Relaxed structures from a DFT study of the etch step *Hf + *NH2 + HF(g) → *Hf-F + NH3(g) (HF turning NH2 into NH3) on aminated monoclinic HfO2(001), with 3.8 bridging NH2 and 3.8 bridging OH per nm²

They can include metastable forms and reference structures, such as a clean host or a free molecule. Learned potentials proposed many of the starting structures, and made any amorphous part.

A slab (FH25Hf32N8O64), relaxed in r2SCAN+rVV10 with the first 40 atoms held:
130
Lattice="10.179 0 0 0 10.3684 0 0 0 27.5" pbc="T T F"
H 9.373 1.047 6
H 4.284 1.05 6.001
H 4.287 6.232 6
H 9.374 6.232 6.001
H 3.098 2.048 6.49
H 8.188 2.046 6.488
H 3.101 7.231 6.486
H 8.187 7.23 6.488
N 3.767 1.36 6.815
N 8.857 1.359 6.814
N 3.769 6.543 6.813
N 8.856 6.543 6.815
O 4.429 3.962 7.258
O 9.518 3.962 7.258
O 4.428 9.146 7.258
O 9.518 9.146 7.258
H 0.518 0.019 7.366
H 5.608 0.019 7.365
H 0.519 5.203 7.365
H 5.607 5.203 7.37
O 1.145 0.739 7.639
O 6.234 0.739 7.64
O 1.146 5.925 7.638
O 6.234 5.923 7.642
Hf 2.993 4.974 8.156
Hf 8.082 4.974 8.157
Hf 2.992 10.159 8.157
Hf 8.082 10.158 8.157
Hf 5.071 2.413 8.383
Hf 10.161 2.412 8.382
Hf 5.071 7.597 8.383
Hf 10.16 7.596 8.383
O 1.775 3.385 8.637
O 6.864 3.384 8.637
O 1.775 8.568 8.637
O 6.864 8.569 8.637
O 3.574 1.24 9.471
O 8.664 1.239 9.47
O 3.574 6.424 9.47
O 8.663 6.423 9.471
O 4.038 3.897 9.773
O 9.128 3.898 9.774
O 4.039 9.082 9.775
O 9.127 9.08 9.777
O 0.785 1.685 10.324
O 5.873 1.689 10.329
O 0.785 6.87 10.324
O 5.871 6.876 10.328
Hf 2.463 2.776 10.655
Hf 7.555 2.776 10.657
Hf 2.465 7.957 10.655
Hf 7.552 7.961 10.66
Hf 4.703 0.221 11.111
Hf 9.786 0.224 11.11
Hf 4.698 5.406 11.109
Hf 9.784 5.411 11.111
O 1.313 4.297 11.372
O 6.409 4.299 11.367
O 1.313 9.472 11.374
O 6.414 9.484 11.375
O 3.131 1.332 12.04
O 3.127 6.516 12.047
O 8.215 6.519 12.047
O 8.215 1.332 12.051
O 3.619 3.841 12.326
O 8.713 3.839 12.329
O 3.624 9.021 12.33
O 8.716 9.026 12.343
O 0.346 0.876 13.002
O 5.429 0.865 13.021
O 0.341 6.069 13.016
O 5.43 6.051 13.012
Hf 2.05 4.95 13.267
Hf 7.15 4.952 13.266
Hf 2.054 10.13 13.263
Hf 7.152 10.134 13.284
Hf 4.282 2.401 13.71
Hf 9.372 2.394 13.721
Hf 4.29 7.582 13.719
Hf 9.378 7.598 13.737
O 0.883 3.471 14.036
O 5.974 3.475 14.03
O 5.989 8.641 14.029
O 0.885 8.672 14.069
O 2.706 1.274 14.594
O 7.794 1.286 14.625
O 2.705 6.462 14.615
O 7.807 6.465 14.612
O 3.18 3.938 14.892
O 8.272 3.941 14.895
O 3.19 9.117 14.895
O 8.282 9.143 14.929
O 4.937 1.831 15.742
O 10.053 1.796 15.733
O 4.959 6.99 15.749
O 10.058 6.995 15.773
Hf 1.676 2.745 15.974
Hf 6.745 2.766 15.977
Hf 1.692 7.918 15.995
Hf 6.771 7.931 15.982
Hf 3.768 0.2 16.205
Hf 3.753 5.381 16.226
Hf 8.844 5.383 16.229
Hf 8.806 0.25 16.292
O 0.528 4.434 16.692
O 5.61 4.453 16.705
O 5.613 9.626 16.665
H 1.22 0.004 16.848
O 0.545 9.624 16.773
H 1.149 5.148 16.994
H 6.24 5.173 16.988
H 6.228 10.358 16.963
O 2.296 1.181 17.104
O 7.301 1.21 17.127
O 2.319 6.386 17.146
O 7.397 6.381 17.132
N 2.984 3.787 17.544
N 8.079 3.795 17.547
N 3.018 8.986 17.547
N 8.042 8.968 17.555
H 3.704 8.305 17.85
H 3.661 3.102 17.859
H 8.746 3.101 17.869
H 8.705 8.269 17.867
H 0.14 0.001 18.219
H 2.466 4.079 18.365
H 7.559 4.091 18.366
H 2.521 9.284 18.378
H 7.546 9.28 18.382
F 9.75 0.72 18.51
